Relaxed structures: Im-3m Ta(111) on P-3m1 HfTe2(0001)

3 cells of Ta(111) on 4 of HfTe2(0001), with [11-2] along [11-20]; the film is strained by −1.7% and −1.7% in the plane and +1.9% along its normal. The learned potential PET-MAD placed the film on the substrate, for up to three pairs of terminations. DFT then relaxed up to 6 Å on each side of the interface, with the rest of the substrate held and the rest of the film rigid, and the same atoms of each slab alone.

The interface (Hf8Ta39Te16), relaxed in r2SCAN+rVV10:
63
Lattice="7.9281 0 0 -3.9641 6.8659 0 0 0 38.4" pbc="T T F"
Te 1.979 1.141 7.446
Te 5.943 1.141 7.446
Te -0.003 4.574 7.446
Te 3.961 4.574 7.446
Hf 1.978 3.424 9.2
Hf 5.942 3.424 9.2
Hf -0.004 6.857 9.2
Hf 3.96 6.857 9.2
Te -0.004 2.288 10.948
Te 3.96 2.288 10.948
Te -1.986 5.721 10.948
Te 1.978 5.721 10.948
Te 3.965 4.574 14.087
Te 2.014 1.141 14.239
Te 5.928 1.112 14.24
Te -0.03 4.584 14.242
Hf 2.06 3.516 15.888
Hf 5.823 3.454 15.903
Hf 3.978 6.75 15.897
Hf -0.015 6.857 15.991
Te 0.003 2.282 17.413
Te 3.871 2.291 17.831
Te -1.969 5.645 17.832
Te 2.015 5.779 17.818
Ta 3.929 4.571 19.726
Ta -0.008 6.854 19.677
Ta -0.051 2.277 20.094
Ta 2.634 2.277 20.605
Ta -1.364 4.603 20.608
Ta 2.593 6.827 20.628
Ta 1.269 0.014 21.501
Ta 5.276 2.277 21.488
Ta 1.282 4.543 21.515
Ta 3.936 0.003 22.495
Ta 3.942 4.58 22.51
Ta -0.027 2.302 22.694
Ta 2.637 2.285 23.493
Ta -1.36 4.602 23.498
Ta 2.596 6.84 23.505
Ta 5.247 2.3 24.46
Ta 1.294 4.587 24.481
Ta -2.655 6.863 24.455
Ta 3.938 0.002 25.436
Ta -0.026 2.291 25.436
Ta 3.938 4.58 25.436
Ta 6.58 0.003 26.4
Ta 2.616 2.291 26.4
Ta -1.348 4.58 26.4
Ta 1.295 0.002 27.384
Ta 5.259 2.291 27.384
Ta 1.295 4.58 27.384
Ta 3.938 0.004 28.3
Ta -0.026 2.293 28.3
Ta 3.938 4.582 28.3
Ta 6.581 0.003 29.414
Ta 2.617 2.291 29.414
Ta -1.347 4.58 29.414
Ta 1.294 0.002 30.179
Ta 5.258 2.29 30.179
Ta 1.294 4.579 30.179
Ta 3.933 0.006 30.956
Ta -0.031 2.295 30.956
Ta 3.933 4.583 30.956

The strained slab of Im-3m Ta(111) alone (Ta39), relaxed in r2SCAN+rVV10:
39
Lattice="7.9281 0 0 -3.9641 6.8659 0 0 0 25.6" pbc="T T F"
Ta -0.042 2.262 7.283
Ta 3.922 4.551 7.283
Ta -0.042 6.84 7.283
Ta 2.598 2.258 8.035
Ta -1.366 4.547 8.035
Ta 2.598 6.836 8.035
Ta 5.234 2.247 8.826
Ta 1.27 4.536 8.826
Ta -2.694 6.824 8.826
Ta -0.041 2.266 9.935
Ta 3.923 4.554 9.935
Ta -0.041 6.843 9.935
Ta 2.603 2.267 10.846
Ta -1.361 4.556 10.846
Ta 2.603 6.845 10.846
Ta 5.256 2.285 11.807
Ta 1.292 4.574 11.807
Ta -2.672 6.863 11.807
Ta -0.029 2.285 12.794
Ta 3.935 4.574 12.794
Ta -0.029 6.863 12.794
Ta 2.613 2.286 13.759
Ta -1.351 4.574 13.759
Ta 2.613 6.863 13.759
Ta 5.256 2.285 14.742
Ta 1.292 4.574 14.742
Ta -2.672 6.863 14.742
Ta -0.029 2.288 15.658
Ta 3.935 4.576 15.658
Ta -0.029 6.865 15.658
Ta 2.614 2.286 16.772
Ta -1.35 4.575 16.772
Ta 2.614 6.863 16.772
Ta 5.255 2.285 17.538
Ta 1.291 4.574 17.538
Ta -2.673 6.862 17.538
Ta 3.93 0 18.314
Ta -0.034 2.289 18.314
Ta 3.93 4.578 18.314
